Relaxed structures from a DFT study of an O vacancy near the interface of amorphous Al2O3 on amorphous InGaZnO4

They can include metastable forms and reference structures, such as a clean host or a free molecule. Learned potentials proposed many of the starting structures, and made any amorphous part.

A periodic cell (Al52Ga20In20O157Zn20, charge +1, net moment 1 μB), relaxed in r2SCAN:
269
Lattice="11 0 0 0 11 0 0 0 25.6374" pbc="T T T"
O 7.565 9.488 0.227
O 0.269 9.903 0.226
Ga 8.288 3.758 0.33
In 2.542 3.944 0.531
O 5.675 7.169 0.63
Zn 6.953 0.263 0.697
Zn 3.546 0.54 0.692
Ga 5.669 5.29 1.104
O 8.951 5.333 1.104
In 3.558 7.509 1.085
O 1.377 7.712 1.128
In 9.405 9.082 1.053
O 5.83 3.221 1.187
In 10.935 6.134 1.175
O 3.816 5.383 1.327
O 9.073 2.657 1.607
Zn 10.976 2.877 1.641
O 3.335 9.8 1.587
O 0.392 0.955 1.731
O 3.065 2.193 1.655
Zn 1.456 9.642 1.836
O 0.92 4.459 2.177
O 5.806 0.281 2.343
O 9.637 7.54 2.533
O 8.78 10.599 2.451
Ga 5.784 2.109 2.586
O 6.379 5.553 2.873
Zn 8.436 5.818 2.97
Ga 10.356 0.292 3.087
O 4.288 7.691 3.089
Ga 2.831 2.018 3.453
Zn 8.848 2.873 3.515
O 0.392 9.721 3.491
In 4.26 9.87 3.488
O 1.043 6.706 3.697
O 7.157 2.079 3.819
O 4.583 2.676 3.902
Zn 4.976 4.689 3.992
Ga 1.325 4.865 3.979
Ga 10.73 7.974 3.972
In 7.366 10.914 4.128
O 2.893 0.348 4.156
O 9.353 4.549 4.256
Zn 2.865 7.11 4.277
In 6.021 7.319 4.298
O 1.609 3.001 4.362
O 10.096 1.462 4.478
O 6.016 9.383 4.46
O 3.192 5.181 4.573
O 7.923 6.886 4.992
Zn 1.589 10.181 5.04
O 2.946 8.826 5.129
Ga 5.703 2.419 5.513
O 6.168 4.225 5.531
O 8.761 10.054 5.465
Zn 0.118 2.952 5.67
O 10.648 8.123 5.771
O 6.573 0.885 5.936
O 0.842 4.911 5.907
In 8.277 4.982 5.964
O 5.044 6.824 6.125
In 2.781 4.061 6.406
In 9.758 0.543 6.471
O 4.13 2.338 6.597
In 8.655 8.234 6.583
Zn 0.278 6.538 6.744
O 0.814 10.751 6.73
In 3.866 8.296 6.938
O 9.712 2.626 7.018
Zn 2.725 0.936 7.108
O 1.486 2.526 7.182
O 4.125 10.402 7.312
Zn 5.647 5.392 7.363
O 9.39 6.304 7.388
O 1.732 7.688 7.614
In 6.338 10.818 7.663
O 7.417 4.427 7.79
O 7.028 8.811 7.79
Ga 0.803 9.3 7.898
O 3.999 4.52 8.046
O 8.425 0.408 8.128
In 8.077 2.546 8.495
O 6.069 1.871 8.635
Ga 4.407 2.715 8.553
O 10.107 9.05 8.629
In 0.242 3.047 8.808
Zn 8.516 5.516 9.021
O 4.184 8.328 9.048
O 3.317 1.176 9.133
Ga 3.861 10.226 9.22
O 5.937 6.116 9.255
O 1.941 9.771 9.351
O 10.933 1.126 9.571
O 9.42 3.803 9.628
Zn 2.253 7.615 9.577
In 6.301 8.149 9.648
O 5.684 10.388 9.812
O 1.722 3.892 9.983
In 9.35 10.902 9.965
Zn 1.632 0.518 10.135
Ga 9.988 7.894 10.136
O 8.319 7.065 10.226
Ga 4.694 5.282 10.307
O 4.563 3.414 10.376
O 0.497 6.928 10.379
Zn 6.103 1.267 10.542
O 8.059 1.481 10.579
O 3.208 6.41 10.754
Ga 2.901 2.99 11.168
O 9.765 9.364 11.304
In 1.265 5.341 11.568
O 2.193 1.398 11.716
In 9.187 2.834 11.678
O 3.401 9.364 11.819
Zn 7.531 6.259 11.944
O 5.449 5.927 11.993
Ga 4.238 7.509 11.961
O 5.912 8.483 11.951
O 5.24 1.226 12.237
O 10.959 3.704 12.151
O 8.157 4.53 12.398
Zn 5.027 10.33 12.364
O 2.863 4.224 12.509
O 10.148 1.117 12.787
Ga 0.972 1.289 13.07
Ga 9.817 8.912 13.095
O 8.326 7.719 13.217
Ga 2.306 9.127 13.311
Zn 4.372 4.891 13.402
O 0.574 8.26 13.41
O 3.28 7.356 13.501
Ga 5.953 2.054 13.675
O 0.667 5.574 13.666
Ga 6.719 8.434 13.738
O 7.809 2.197 13.797
Al 0.027 3.982 13.893
O 1.532 10.755 13.917
O 5.899 3.86 14.007
O 6.281 10.184 14.049
Al 7.786 4.062 14.055
O 1.014 2.6 14.339
Al 0.697 6.97 14.642
O 9.507 9.911 14.588
In 9.327 1.04 14.777
O 9.506 3.868 14.837
O 7.503 5.563 15.063
O 3.135 9.237 15.099
O 5.779 7.601 15.219
O 4.155 5.705 15.329
Al 3.671 7.515 15.312
O 5.337 1.455 15.357
O 10.252 7.226 15.604
Al 1.966 10.439 15.649
Al 6.206 10.938 15.643
O 3.096 3.407 15.827
Al 5.851 5.679 15.806
O 2.01 6.78 15.764
Al 8.7 6.477 16.033
Al 1.431 2.528 16.092
Al 2.516 5.06 16.099
Al 9.861 8.963 16.054
O 7.845 0.302 16.215
O 2.275 1.002 16.297
O 10.556 1.863 16.432
Al 4.618 2.757 16.397
O 0.736 4.263 16.377
O 8.223 8.217 16.371
O 0.492 9.661 16.384
Al 9.881 3.565 16.653
O 5.77 4.096 16.75
O 5.552 9.767 16.774
Al 6.526 8.228 16.885
O 8.104 2.813 17.225
O 8.97 5.137 17.211
O 4.014 7.681 17.294
O 6.674 6.369 17.398
Al 7.303 4.33 17.596
O 2.752 10.172 17.704
Al 7.923 1.154 17.76
Al 4.222 9.331 17.842
O 4.319 1.944 17.919
O 2.648 5.22 17.872
Al 2.668 1.049 18.143
O 1.567 2.526 18.096
Al 1.013 9.577 18.092
Al 2.796 6.887 18.336
O 10.337 3.481 18.504
Al 1.192 4.303 18.474
O 6.503 0.563 18.641
O 1.426 7.951 18.588
O 10.19 9.057 18.561
O 9.339 0.797 18.746
Al 10.913 1.771 18.678
O 6.757 8.551 18.678
O 0.176 5.765 18.835
O 0.866 0.176 18.86
Al 9.588 5.028 19.146
Al 7.21 6.898 19.112
O 8.919 6.74 19.318
Al 10.729 7.434 19.258
Al 5.136 1.546 19.462
O 4.576 9.354 19.637
Al 9.486 10.286 19.653
Al 6.388 10.013 19.773
O 3.368 0.894 19.883
O 3.518 6.721 19.958
O 1.838 4.249 20.295
O 6.025 6.272 20.279
O 6.02 2.882 20.44
O 0.424 1.891 20.477
O 7.992 10.168 20.507
Al 0.952 0.179 20.744
Al 4.863 7.739 20.756
O 5.594 0.393 20.872
O 9.702 4.697 20.898
O 2.066 9.755 20.854
Al 3.751 10.473 20.942
Al 5.953 4.616 20.997
Al 2.881 5.475 21.03
O 0.077 7.472 20.988
O 10.43 10.34 21.096
Al 1.271 3.022 21.448
O 6.234 8.715 21.434
O 4.274 4.565 21.692
Al 6.596 1.664 21.844
Al 0.017 5.786 21.801
Al 1.646 8.178 21.778
O 3.619 8.246 22.002
O 1.793 6.292 22.139
Al 7.581 9.61 22.137
O 8.251 2.346 22.265
O 7.146 4.849 22.343
Al 8.847 4.203 22.388
O 2.634 2.452 22.512
O 0.982 0.43 22.555
O 0.396 4.002 22.61
O 3.867 10.944 22.749
Al 10.585 10.227 22.89
O 6.955 0.091 23.002
Al 4.068 3.349 22.977
O 9.04 9.074 23.003
O 5.58 2.434 23.116
O 9.727 5.942 23.052
Al 2.449 0.837 23.314
O 0.744 8.834 23.273
O 5.027 6.428 23.537
Al 4.138 7.894 23.633
Al 6.575 5.767 23.765
Al 9.261 7.46 23.772
Al 5.332 10.82 23.759
Al 8.712 1.743 23.891
O 9.982 0.53 24.195
O 9.305 3.554 24.208
O 7.57 7.169 24.225
O 5.35 9.112 24.246
Al 0.096 3.929 24.324
O 4.029 3.463 24.724
O 2.818 8.024 24.757
O 2.146 0.524 24.976
Al 5.701 2.649 25.039
Al 1.035 8.376 25.013
O 6.675 4.6 25.12
O 5.186 0.817 25.229
O 7.489 1.959 25.18
O 0.978 5.149 25.208
O 10.257 7.648 25.227
Al 6.548 8.234 25.222
O 0.577 2.569 25.333
Al 0.436 0.736 25.505

A periodic cell (Al52Ga20In20O157Zn20, charge +2), relaxed in r2SCAN:
269
Lattice="11 0 0 0 11 0 0 0 25.6374" pbc="T T T"
O 7.659 9.498 0.169
Ga 8.403 3.793 0.347
O 0.264 9.886 0.257
In 2.66 3.98 0.487
Zn 3.571 0.522 0.702
O 5.763 7.217 0.672
Zn 7.122 0.249 0.828
In 9.445 9.037 1.034
Ga 5.742 5.309 1.147
O 9.087 5.364 1.107
In 0.043 6.12 1.063
In 3.634 7.542 1.078
O 1.426 7.718 1.094
O 5.919 3.191 1.251
O 3.888 5.418 1.362
O 3.091 2.2 1.622
O 9.176 2.692 1.624
Zn 0.087 2.891 1.608
O 3.352 9.798 1.61
O 0.435 0.957 1.719
Zn 1.478 9.63 1.867
O 1.035 4.492 2.094
O 5.853 0.252 2.407
O 8.762 10.635 2.397
O 9.669 7.559 2.518
Ga 5.818 2.085 2.633
O 6.444 5.57 2.905
Ga 10.346 0.318 3.048
Zn 8.511 5.84 2.956
O 4.319 7.705 3.104
Ga 2.84 2.031 3.425
Zn 8.871 2.889 3.513
O 0.376 9.74 3.482
In 4.278 9.879 3.523
O 1.069 6.718 3.687
O 7.194 2.085 3.86
O 4.59 2.678 3.912
Ga 1.367 4.879 3.932
Zn 4.997 4.696 3.973
Ga 10.749 7.981 3.969
O 2.9 0.37 4.155
In 7.369 10.919 4.165
O 1.576 3.012 4.278
O 9.38 4.563 4.265
Zn 2.889 7.119 4.279
In 6.048 7.331 4.314
O 10.102 1.459 4.471
O 6.016 9.39 4.531
O 3.214 5.179 4.573
O 7.945 6.912 5.018
Zn 1.58 10.208 5.021
O 2.934 8.843 5.128
Ga 5.696 2.442 5.535
O 6.161 4.247 5.541
O 8.771 10.067 5.477
Zn 0.112 2.974 5.618
O 10.658 8.132 5.771
O 0.858 4.917 5.88
O 6.55 0.905 5.963
In 8.281 4.997 5.957
O 5.031 6.834 6.127
In 2.78 4.096 6.42
In 9.758 0.566 6.471
O 4.122 2.381 6.62
In 8.663 8.255 6.606
Zn 0.273 6.529 6.72
O 0.806 10.762 6.721
In 3.855 8.306 6.939
O 9.709 2.653 7.011
Zn 2.717 0.945 7.079
O 1.479 2.532 7.133
Zn 5.645 5.398 7.345
O 4.11 10.411 7.319
O 9.398 6.31 7.394
O 1.724 7.677 7.6
In 6.31 10.837 7.686
O 7.412 4.437 7.784
O 7.024 8.841 7.813
Ga 0.777 9.284 7.853
O 8.401 0.439 8.126
O 3.983 4.548 8.1
In 8.043 2.561 8.497
Ga 4.366 2.71 8.578
O 10.074 9.05 8.588
O 6.033 1.891 8.672
In 0.199 3.039 8.735
Zn 8.509 5.524 9.008
O 3.264 1.177 9.118
O 4.156 8.336 9.066
O 5.901 6.126 9.236
Ga 3.823 10.233 9.223
O 1.901 9.752 9.33
O 10.873 1.145 9.564
O 9.408 3.82 9.635
Zn 2.187 7.608 9.564
In 6.268 8.156 9.642
O 5.635 10.415 9.848
O 1.636 3.88 9.962
In 9.291 10.924 9.969
Zn 1.569 0.502 10.08
Ga 9.933 7.899 10.089
Ga 4.579 5.287 10.183
O 8.268 7.065 10.213
O 4.464 3.416 10.404
O 0.423 6.913 10.35
Zn 6.06 1.294 10.585
O 8.015 1.519 10.587
O 3.126 6.398 10.74
Ga 2.791 2.961 11.158
O 9.696 9.357 11.27
In 1.107 5.296 11.538
In 9.204 2.86 11.643
O 2.133 1.335 11.687
O 3.354 9.362 11.841
O 5.37 5.929 11.93
Zn 7.449 6.246 11.89
Ga 4.179 7.534 11.905
O 5.862 8.488 11.954
O 10.982 3.583 12.246
O 5.173 1.273 12.285
O 8.17 4.569 12.424
Zn 4.979 10.354 12.388
O 2.683 4.16 12.531
O 10.05 1.069 12.766
Ga 0.889 1.197 13.016
Ga 9.738 8.902 13.053
Zn 4.151 5.016 13.239
O 8.264 7.686 13.223
Ga 2.24 9.079 13.309
O 0.49 8.243 13.407
O 3.243 7.31 13.475
O 0.503 5.578 13.591
Ga 5.828 2.16 13.714
Ga 6.652 8.397 13.736
O 7.667 2.229 13.794
O 1.458 10.685 13.923
Al 0.135 3.916 14.028
Al 7.872 4.019 14.047
O 5.826 4.056 14.027
O 6.201 10.133 14.092
O 1.005 2.402 14.352
O 9.448 9.951 14.529
Al 0.581 6.93 14.613
In 9.266 1.108 14.751
O 9.497 3.663 14.835
O 3.041 9.153 15.125
O 5.817 7.369 15.199
O 7.558 5.314 15.346
O 3.961 5.638 15.279
Al 3.527 7.428 15.321
O 5.298 1.482 15.383
Al 5.686 5.374 15.359
O 10.158 7.228 15.594
Al 1.874 10.366 15.656
Al 6.171 10.93 15.671
O 1.876 6.738 15.761
O 3.055 3.372 15.903
Al 9.801 8.981 15.945
O 0.668 4.222 15.972
Al 1.462 2.438 16.085
Al 2.35 5.005 16.137
O 7.805 0.414 16.208
Al 8.654 6.546 16.231
O 2.285 0.895 16.329
O 8.175 8.295 16.375
Al 4.563 2.729 16.477
O 0.395 9.621 16.453
O 10.577 1.862 16.56
Al 9.989 3.615 16.652
O 5.671 4.131 16.723
O 5.512 9.67 16.742
Al 6.48 8.111 16.886
Al 7.347 4.503 17.13
O 8.093 2.94 17.319
O 9.141 5.174 17.302
O 3.957 7.576 17.309
O 6.978 6.321 17.541
Al 7.899 1.24 17.782
Al 4.197 9.246 17.849
O 2.699 10.043 17.779
O 2.29 5.187 17.948
O 4.312 1.879 17.966
O 1.629 2.515 18.037
Al 2.655 0.969 18.171
Al 0.955 9.498 18.169
Al 2.76 6.802 18.41
Al 10.917 1.77 18.534
O 10.514 3.606 18.472
O 6.501 0.554 18.63
O 1.306 7.777 18.635
O 6.779 8.553 18.665
O 0.873 0.182 18.831
O 9.324 0.872 18.757
O 10.254 9.107 18.849
Al 1.3 4.059 18.969
Al 9.554 4.958 19.243
Al 7.361 6.994 19.205
O 9.078 6.761 19.349
Al 5.143 1.529 19.512
Al 10.731 7.488 19.552
O 4.599 9.312 19.629
Al 6.413 10.015 19.743
Al 9.53 10.432 19.757
O 3.338 0.881 19.936
O 0.156 5.51 19.914
O 3.621 6.633 19.958
O 0.485 2.064 20.285
O 6.191 6.24 20.278
O 6.079 2.799 20.475
O 2.223 4.007 20.5
O 8.415 4.386 20.469
O 8.012 10.194 20.522
Al 1.05 0.325 20.682
Al 4.948 7.695 20.722
O 5.595 0.324 20.873
O 2.081 9.827 20.893
Al 6.347 4.566 20.986
Al 3.799 10.458 20.993
Al 3.127 5.385 21.136
O 0.18 7.68 21.233
O 10.485 10.606 21.197
O 6.317 8.641 21.398
Al 1.379 2.797 21.623
O 4.589 4.614 21.748
Al 0.279 5.858 21.741
Al 6.654 1.61 21.863
Al 1.773 8.306 21.862
O 3.714 8.308 21.983
O 1.978 6.299 22.139
Al 7.59 9.585 22.132
O 1.222 0.992 22.338
O 8.315 2.285 22.29
Al 8.809 4.156 22.276
O 0.245 3.972 22.424
O 7.143 4.761 22.583
O 9.698 5.908 22.659
O 2.783 2.717 22.824
O 3.922 10.991 22.791
O 9.083 9.021 22.929
Al 10.514 10.194 22.904
O 7 0.051 22.996
Al 4.325 3.468 23.063
O 5.671 2.321 23.195
O 0.9 9.11 23.311
Al 2.595 0.997 23.369
Al 9.308 7.363 23.626
Al 4.21 7.945 23.639
O 5.064 6.467 23.662
Al 5.396 10.87 23.805
Al 8.792 1.761 23.917
Al 6.596 5.762 23.888
O 10.083 0.518 24.13
O 9.356 3.571 24.215
Al 0.154 3.862 24.223
O 7.653 7.157 24.218
O 5.426 9.14 24.24
O 2.868 8.064 24.737
O 4.286 3.581 24.816
O 2.173 0.466 24.953
O 10.387 7.583 25.032
Al 1.098 8.44 24.999
Al 5.808 2.579 25.139
O 1.067 5.088 25.074
O 7.59 1.918 25.229
Al 6.619 8.242 25.207
O 5.245 0.796 25.314
O 0.609 2.526 25.269
O 6.805 4.666 25.276
Al 0.486 0.714 25.502

A periodic cell (Al52Ga20In20O157Zn20, charge +1, net moment 1 μB), relaxed in r2SCAN:
269
Lattice="11 0 0 0 11 0 0 0 25.6374" pbc="T T T"
O 7.584 9.498 0.217
O 0.284 9.905 0.225
Ga 8.302 3.768 0.341
In 2.551 3.948 0.547
O 5.67 7.165 0.603
Zn 3.573 0.54 0.712
Zn 7.035 0.278 0.774
Ga 5.677 5.288 1.11
O 8.961 5.35 1.091
In 3.564 7.516 1.102
O 1.391 7.717 1.128
In 9.419 9.09 1.055
O 5.844 3.224 1.193
In 10.946 6.142 1.175
O 3.826 5.386 1.338
O 9.089 2.67 1.61
O 3.331 9.806 1.603
O 0.391 0.961 1.733
O 3.078 2.195 1.665
Zn 10.992 2.886 1.658
Zn 1.453 9.646 1.856
O 0.935 4.481 2.163
O 5.797 0.299 2.356
O 8.742 10.647 2.405
O 9.637 7.556 2.529
Ga 5.755 2.127 2.6
O 6.38 5.569 2.866
Zn 8.432 5.843 2.96
Ga 10.324 0.311 3.075
O 4.272 7.699 3.103
Ga 2.813 2.036 3.465
Zn 8.834 2.897 3.517
O 0.361 9.741 3.488
In 4.231 9.884 3.518
O 1.031 6.726 3.706
O 7.136 2.117 3.827
O 4.56 2.706 3.913
Zn 4.95 4.724 3.977
Ga 1.307 4.885 3.984
Ga 10.712 7.99 3.986
In 7.333 10.946 4.136
O 2.876 0.376 4.188
O 9.365 4.577 4.236
O 1.56 3.018 4.323
Zn 2.852 7.129 4.311
In 6.013 7.342 4.302
O 10.065 1.481 4.466
O 5.992 9.406 4.478
O 3.171 5.195 4.594
O 7.919 6.91 4.98
Zn 1.552 10.207 5.049
O 2.921 8.856 5.144
O 8.742 10.071 5.434
Ga 5.696 2.47 5.515
O 6.149 4.279 5.519
Zn 0.112 2.958 5.652
O 10.637 8.156 5.788
O 6.539 0.923 5.944
O 0.826 4.93 5.922
In 8.288 5.005 5.948
O 5.008 6.861 6.118
In 9.727 0.561 6.454
In 2.765 4.128 6.454
O 4.127 2.418 6.624
In 8.621 8.263 6.571
O 0.778 10.781 6.741
Zn 0.253 6.558 6.755
O 9.71 2.653 7.016
In 3.851 8.337 6.959
Zn 2.722 0.966 7.095
O 1.487 2.544 7.161
Zn 5.658 5.426 7.309
O 4.098 10.446 7.35
O 9.363 6.34 7.386
O 1.711 7.705 7.625
In 6.3 10.865 7.682
O 7.403 4.436 7.764
O 6.998 8.866 7.787
Ga 0.764 9.312 7.883
O 8.398 0.445 8.121
O 4.009 4.585 8.119
In 8.054 2.571 8.485
Ga 4.39 2.729 8.565
O 6.046 1.894 8.659
In 0.2 3.075 8.75
O 10.079 9.084 8.661
Zn 8.468 5.556 8.996
O 4.163 8.364 9.083
O 3.265 1.226 9.153
O 5.948 6.164 9.201
Ga 3.822 10.264 9.265
O 1.899 9.799 9.35
O 9.392 3.853 9.615
Zn 2.207 7.658 9.582
In 6.298 8.193 9.643
O 10.834 1.232 9.696
O 1.674 3.92 9.937
O 5.63 10.444 9.886
In 9.289 10.903 9.962
Zn 1.543 0.538 10.1
Ga 4.61 5.308 10.114
O 8.293 7.082 10.239
Ga 9.956 7.923 10.159
O 4.525 3.434 10.391
O 0.472 6.971 10.418
Zn 6.071 1.337 10.581
O 8.025 1.514 10.601
O 3.168 6.412 10.724
Ga 2.831 2.968 11.094
O 9.726 9.378 11.35
In 1.226 5.36 11.545
In 9.245 2.859 11.588
O 2.154 1.377 11.697
O 3.399 9.391 11.807
O 5.418 5.943 11.892
Zn 7.486 6.233 11.887
Ga 4.226 7.545 11.891
O 5.909 8.496 11.967
O 10.974 3.723 12.164
O 5.239 1.288 12.308
Zn 5.056 10.363 12.341
O 8.211 4.552 12.427
O 2.738 4.15 12.487
O 10.119 1.169 12.838
Ga 0.961 1.266 13.065
Zn 4.256 4.937 13.146
Ga 9.783 8.881 13.123
O 8.313 7.65 13.271
Ga 2.292 9.11 13.286
O 3.262 7.362 13.443
O 0.548 8.25 13.457
Ga 5.917 2.146 13.736
O 0.707 5.566 13.729
Ga 6.707 8.404 13.736
O 7.751 2.246 13.92
Al 0.098 3.959 13.899
O 1.526 10.733 13.911
O 5.886 4.045 13.985
Al 7.942 4.035 14.06
O 6.286 10.148 14.076
O 1.029 2.551 14.364
O 9.487 9.909 14.614
Al 0.675 6.971 14.695
In 9.329 1.048 14.8
O 9.589 3.832 14.866
O 3.137 9.2 15.094
O 4.005 5.642 15.161
O 5.804 7.383 15.167
O 7.567 5.335 15.333
Al 5.714 5.36 15.308
Al 3.644 7.466 15.263
O 5.34 1.463 15.389
Al 1.969 10.408 15.629
O 10.24 7.232 15.683
Al 6.23 10.92 15.66
O 3.081 3.363 15.844
O 1.996 6.796 15.82
Al 1.459 2.481 16.11
Al 2.487 5.032 16.073
Al 9.841 8.978 16.086
O 7.849 0.375 16.239
Al 8.706 6.52 16.203
O 2.295 0.951 16.317
Al 4.574 2.718 16.447
O 0.766 4.24 16.392
O 8.171 8.23 16.388
O 0.499 9.651 16.392
O 10.567 1.856 16.492
Al 9.99 3.587 16.688
O 5.674 4.118 16.656
O 5.58 9.688 16.736
Al 6.449 8.06 16.892
Al 7.328 4.497 17.12
O 8.047 2.92 17.34
O 9.107 5.134 17.296
O 4.117 7.63 17.29
O 6.906 6.272 17.56
O 2.791 10.133 17.728
Al 7.914 1.219 17.792
Al 4.266 9.301 17.843
O 2.706 5.186 17.851
O 4.321 1.922 17.966
O 1.61 2.492 18.103
Al 1.053 9.554 18.09
Al 2.683 0.999 18.174
Al 2.86 6.851 18.324
O 10.412 3.468 18.535
Al 1.293 4.26 18.518
O 6.501 0.553 18.637
O 1.491 7.934 18.595
O 10.225 9.036 18.57
Al 10.94 1.747 18.673
O 6.741 8.522 18.683
O 9.344 0.806 18.752
O 0.888 0.152 18.86
O 0.301 5.751 18.902
Al 9.727 5.021 19.151
Al 7.301 6.948 19.204
Al 10.806 7.429 19.282
O 9.003 6.705 19.358
Al 5.152 1.535 19.497
O 4.6 9.338 19.648
Al 9.51 10.286 19.649
Al 6.403 10.006 19.762
O 3.38 0.861 19.919
O 3.589 6.674 19.955
O 1.915 4.196 20.308
O 6.115 6.193 20.292
O 6.07 2.894 20.44
O 0.456 1.874 20.476
O 8.012 10.136 20.49
Al 0.977 0.165 20.752
Al 4.906 7.704 20.767
O 5.631 0.386 20.881
O 9.69 4.668 20.891
O 2.072 9.73 20.856
Al 2.916 5.456 21.043
O 0.1 7.474 21.012
Al 3.761 10.425 20.966
Al 5.954 4.589 21.086
O 10.443 10.344 21.098
O 6.285 8.664 21.424
Al 1.299 2.993 21.466
O 4.282 4.538 21.731
Al 0.037 5.783 21.817
Al 1.667 8.173 21.798
Al 6.628 1.647 21.864
O 3.652 8.251 21.992
O 1.82 6.282 22.128
Al 7.606 9.597 22.135
O 8.277 2.33 22.277
Al 8.87 4.187 22.409
O 7.172 4.826 22.387
O 2.647 2.433 22.541
O 1.01 0.417 22.557
O 0.411 4.003 22.599
O 3.893 10.927 22.759
Al 10.604 10.225 22.897
O 6.976 0.074 23
Al 4.078 3.323 23.012
O 9.738 5.94 23.043
O 9.065 9.066 22.998
O 5.598 2.421 23.12
Al 2.472 0.812 23.331
O 0.769 8.833 23.28
O 5.06 6.432 23.476
Al 4.164 7.892 23.634
Al 6.596 5.772 23.789
Al 9.279 7.457 23.779
Al 5.36 10.819 23.782
Al 8.74 1.743 23.91
O 10.007 0.528 24.194
O 9.331 3.553 24.207
O 7.59 7.174 24.234
O 5.373 9.106 24.239
Al 0.123 3.926 24.327
O 4.052 3.458 24.747
O 2.839 8.013 24.751
O 2.167 0.514 24.991
Al 1.056 8.378 25.023
Al 5.722 2.635 25.061
O 6.688 4.603 25.131
O 5.207 0.816 25.241
O 7.513 1.959 25.189
O 0.997 5.156 25.195
O 10.28 7.649 25.223
Al 6.567 8.243 25.231
O 0.6 2.568 25.333
Al 0.458 0.737 25.518
